Relaxed surfaces of ScGaO3 (P63cm)

Miller indices refer to the conventional cell with roughly a = 5.7 Å, c = 11.7 Å. A slab's termination, or an adsorbate's site, needn't be the most stable one. Unless it was free, the lattice is the bulk crystal's, which may come from another functional.

A (11-20) slab with H2O added as an adsorbate (Ga18H2O55Sc18), relaxed in r2SCAN with the first 30 atoms held:
93
Lattice="9.9072 0 0 0 11.5052 0 0 0 22.8403" pbc="T T F"
O 9.904 1.696 6.2
O 3.192 9.722 6.332
O 6.71 9.722 6.331
O 3.401 1.828 6.387
O 6.5 1.828 6.386
O 9.904 9.599 6.462
Ga 3.297 0.016 6.609
Ga 6.604 0.016 6.609
Ga 9.904 11.4 6.595
O 1.646 6.206 7.24
O 8.254 6.206 7.239
O 4.95 5.261 7.28
Sc 1.616 2.493 7.367
Sc 8.284 2.492 7.366
Sc 4.95 3.048 7.353
Sc 1.675 8.494 7.365
Sc 8.224 8.495 7.364
Sc 4.95 9.059 7.415
O 1.641 0.211 7.536
O 8.26 0.211 7.536
O 4.951 11.256 7.549
O 9.904 3.786 7.913
Ga 3.288 5.737 8.019
Ga 6.612 5.737 8.019
Ga 9.903 5.745 7.987
O 3.506 7.747 8.116
O 6.395 7.747 8.117
O 3.073 3.768 8.245
O 6.827 3.768 8.245
O 9.904 7.797 8.414
O 4.952 1.936 9.104
O 1.807 9.589 9.202
O 8.089 9.614 9.177
O 1.476 1.894 9.348
Ga 4.95 0.013 9.444
O 8.409 1.912 9.375
Ga 1.657 11.476 9.426
Ga 8.247 11.497 9.43
O 4.942 9.626 9.456
O 9.886 5.429 9.982
O 6.588 5.936 9.984
O 3.269 6.05 10.004
Sc 6.592 8.444 10.131
Sc 3.257 2.66 10.21
Sc 6.598 2.689 10.198
Sc 0.023 3.135 10.18
Sc 3.299 8.401 10.166
Sc 9.877 8.898 10.171
O 6.601 0.274 10.348
O 0.003 11.205 10.333
O 3.298 0.314 10.352
O 4.905 3.848 10.908
Ga 4.929 5.747 10.887
Ga 8.233 5.721 10.898
Ga 1.619 5.795 10.927
O 8.368 7.644 10.928
O 1.812 3.886 11.042
O 1.476 7.694 11.133
O 8.133 3.822 11.197
O 4.989 7.658 11.214
O 3.225 9.535 11.935
O 0.161 2.03 12.069
O 6.786 9.546 12.069
O 6.355 2.016 12.238
Ga 3.31 0.033 12.318
Ga 6.595 0.014 12.323
Ga 9.891 0.055 12.311
O 3.335 2.008 12.347
O 9.718 9.574 12.28
O 4.913 5.546 12.784
O 1.621 5.604 12.833
O 8.21 6.031 12.788
Sc 8.243 8.265 12.911
Sc 4.958 8.823 12.941
Sc 8.225 2.762 13.021
Sc 4.918 3.323 12.964
Sc 1.601 8.745 12.979
O 8.242 0.503 13.073
Sc 1.643 3.241 13.089
O 4.947 11.061 13.102
O 1.65 11.19 13.164
Ga 6.564 5.798 13.723
Ga 9.861 5.788 13.73
Ga 3.279 5.891 13.738
O 9.737 3.989 13.939
O 3.29 7.696 13.877
O 6.672 3.996 13.995
O 0.061 7.58 14.02
O 6.461 7.61 13.962
O 3.291 4.095 14.163
H 1.639 0.817 14.253
O 1.544 1.722 14.704
H 2.237 1.817 15.363

A (11-20) slab with H2O added as an adsorbate (Ga18H2O55Sc18), relaxed in r2SCAN with the first 30 atoms held:
93
Lattice="9.9072 0 0 0 11.5052 0 0 0 22.8403" pbc="T T F"
O 9.904 1.696 6.2
O 3.192 9.722 6.332
O 6.71 9.722 6.331
O 3.401 1.828 6.387
O 6.5 1.828 6.386
O 9.904 9.599 6.462
Ga 3.297 0.016 6.609
Ga 6.604 0.016 6.609
Ga 9.904 11.4 6.595
O 1.646 6.206 7.24
O 8.254 6.206 7.239
O 4.95 5.261 7.28
Sc 1.616 2.493 7.367
Sc 8.284 2.492 7.366
Sc 4.95 3.048 7.353
Sc 1.675 8.494 7.365
Sc 8.224 8.495 7.364
Sc 4.95 9.059 7.415
O 1.641 0.211 7.536
O 8.26 0.211 7.536
O 4.951 11.256 7.549
O 9.904 3.786 7.913
Ga 3.288 5.737 8.019
Ga 6.612 5.737 8.019
Ga 9.903 5.745 7.987
O 3.506 7.747 8.116
O 6.395 7.747 8.117
O 3.073 3.768 8.245
O 6.827 3.768 8.245
O 9.904 7.797 8.414
O 4.95 1.92 9.095
O 1.815 9.597 9.184
O 8.086 9.597 9.184
Ga 4.949 0.002 9.441
O 1.492 1.899 9.359
O 8.409 1.9 9.358
Ga 1.648 11.486 9.432
Ga 8.253 11.486 9.43
O 4.95 9.608 9.471
O 9.905 5.417 9.975
O 3.299 6.009 10
O 6.602 6.008 9.998
Sc 3.303 2.69 10.195
Sc 6.596 2.693 10.191
Sc 9.906 3.142 10.162
Sc 3.298 8.42 10.15
Sc 6.602 8.421 10.151
Sc 9.904 8.9 10.169
O 3.298 0.239 10.342
O 6.602 0.237 10.339
O 9.903 11.158 10.357
O 4.947 3.85 10.879
Ga 1.648 5.735 10.9
Ga 4.952 5.728 10.914
Ga 8.253 5.737 10.9
O 1.494 7.665 10.979
O 8.407 7.661 10.982
O 8.099 3.854 11.15
O 1.803 3.851 11.154
O 4.951 7.659 11.257
O 9.902 2.036 11.923
O 3.103 9.529 12.103
O 6.802 9.527 12.102
O 3.49 1.984 12.208
O 6.42 1.993 12.195
Ga 3.271 11.487 12.307
Ga 6.63 11.489 12.299
O 9.901 9.538 12.421
Ga 9.901 11.501 12.354
O 4.957 5.475 12.819
O 1.631 5.986 12.792
O 8.261 5.972 12.797
Sc 1.678 2.746 12.978
Sc 8.23 2.753 12.961
Sc 4.943 3.229 13.045
Sc 8.284 8.246 12.971
Sc 1.613 8.251 12.969
Sc 4.952 8.776 12.992
O 1.641 0.438 13.11
O 8.254 0.44 13.119
O 4.955 11.072 13.126
Ga 9.904 5.652 13.739
Ga 3.29 5.77 13.716
Ga 6.611 5.759 13.73
O 9.903 3.852 13.87
O 3.4 7.582 13.95
O 3.139 3.986 14.001
O 6.748 3.967 14.037
O 6.502 7.576 13.956
O 9.901 7.455 14.139
H 4.97 0.79 14.252
O 4.916 1.691 14.686
H 5.623 1.755 15.334
